Relaxed structures from a DFT study of the reaction S (adatom) + Si (top layer) → S (top layer) + Si (adatom) (an adatom's exchange into the top layer) on clean Si(001)-2×1, strained by −1.5% in its plane

They can include metastable forms and reference structures, such as a clean host or a free molecule. Learned potentials proposed many of the starting structures, and made any amorphous part.

A slab (H32SSi112), relaxed in r2SCAN+rVV10 with the first 64 atoms held:
145
Lattice="15.1441 0 0 0 15.1441 0 0 0 25" pbc="T T F"
H 1.893 0.771 6
H 5.679 0.771 6
H 9.465 0.771 6
H 13.251 0.771 6
H 1.893 3.015 6
H 5.679 3.015 6
H 9.465 3.015 6
H 13.251 3.015 6
H 1.893 4.557 6
H 5.679 4.557 6
H 9.465 4.557 6
H 13.251 4.557 6
H 1.893 6.801 6
H 5.679 6.801 6
H 9.465 6.801 6
H 13.251 6.801 6
H 1.893 8.343 6
H 5.679 8.343 6
H 9.465 8.343 6
H 13.251 8.343 6
H 1.893 10.587 6
H 5.679 10.587 6
H 9.465 10.587 6
H 13.251 10.587 6
H 1.893 12.129 6
H 5.679 12.129 6
H 9.465 12.129 6
H 13.251 12.129 6
H 1.893 14.373 6
H 5.679 14.373 6
H 9.465 14.373 6
H 13.251 14.373 6
Si 1.893 1.893 6.98
Si 5.679 1.893 6.98
Si 9.465 1.893 6.98
Si 13.251 1.893 6.98
Si 1.893 5.679 6.98
Si 5.679 5.679 6.98
Si 9.465 5.679 6.98
Si 13.251 5.679 6.98
Si 1.893 9.465 6.98
Si 5.679 9.465 6.98
Si 9.465 9.465 6.98
Si 13.251 9.465 6.98
Si 1.893 13.251 6.98
Si 5.679 13.251 6.98
Si 9.465 13.251 6.98
Si 13.251 13.251 6.98
Si 0 1.893 8.354
Si 3.786 1.893 8.354
Si 7.572 1.893 8.354
Si 11.358 1.893 8.354
Si 0 5.679 8.354
Si 3.786 5.679 8.354
Si 7.572 5.679 8.354
Si 11.358 5.679 8.354
Si 0 9.465 8.354
Si 3.786 9.465 8.354
Si 7.572 9.465 8.354
Si 11.358 9.465 8.354
Si 0 13.251 8.354
Si 3.786 13.251 8.354
Si 7.572 13.251 8.354
Si 11.358 13.251 8.354
Si 3.842 0.003 9.739
Si 7.54 0.005 9.74
Si 11.411 -0.001 9.728
Si 15.135 0.003 9.741
Si 3.798 3.79 9.733
Si 7.527 3.778 9.714
Si 11.368 3.78 9.719
Si 15.076 3.785 9.729
Si 3.829 7.572 9.713
Si 7.566 7.583 9.693
Si 11.434 7.574 9.701
Si 15.128 7.575 9.724
Si 3.81 11.35 9.738
Si 7.516 11.356 9.733
Si 11.378 11.361 9.723
Si 15.096 11.351 9.742
Si 1.926 0.016 11.042
Si 9.482 0.003 11.013
Si 1.855 3.762 11.018
Si 9.442 3.777 11.012
Si 1.912 7.551 11.014
Si 9.503 7.572 10.952
Si 1.883 11.332 11.042
Si 9.448 11.365 11.011
Si 5.713 7.608 11.121
Si 5.691 0.029 11.227
Si 5.677 3.762 11.164
Si 13.203 3.772 11.185
Si 13.274 7.573 11.177
Si 5.659 11.364 11.211
Si 13.219 11.362 11.194
Si 13.271 15.141 11.193
Si 9.461 5.703 12.301
Si 9.487 9.441 12.301
Si 1.913 1.905 12.412
Si 9.449 1.892 12.372
Si 1.81 5.663 12.355
Si 1.923 9.412 12.402
Si 1.899 13.241 12.363
Si 9.46 13.254 12.361
Si 5.742 5.712 12.471
Si 13.233 1.883 12.614
Si 13.179 5.68 12.576
Si 5.697 9.443 12.61
Si 13.218 9.46 12.597
Si 5.676 13.261 12.629
Si 13.243 13.251 12.623
Si 5.635 1.929 12.671
Si 3.754 5.697 13.655
Si 7.699 5.66 13.795
Si 7.736 9.49 13.802
Si 11.249 1.78 13.91
Si 0.071 2.004 13.892
Si 7.645 2.046 13.912
Si 15.132 5.498 13.869
Si 11.203 5.808 13.868
Si 11.226 9.328 13.88
Si 0.059 9.573 13.884
Si 0.099 13.147 13.889
Si 7.664 13.124 13.903
Si 3.691 13.39 13.914
Si 11.254 13.368 13.908
Si 3.647 1.951 13.999
Si 3.746 9.35 13.954
Si 0.975 0.016 14.643
Si 10.341 3.794 14.603
Si 0.794 7.514 14.591
Si 10.364 11.348 14.603
Si 8.536 0.016 14.668
Si 2.819 11.372 14.665
S 8.118 7.573 14.963
Si 2.856 3.93 15.099
Si 3.071 7.425 15.177
Si 8.127 3.895 15.337
Si 8.154 11.27 15.329
Si 3.182 0.05 15.374
Si 10.757 0.002 15.399
Si 0.481 3.78 15.406
Si 10.527 7.565 15.393
Si 0.592 11.351 15.365
Si 4.308 5.552 15.985
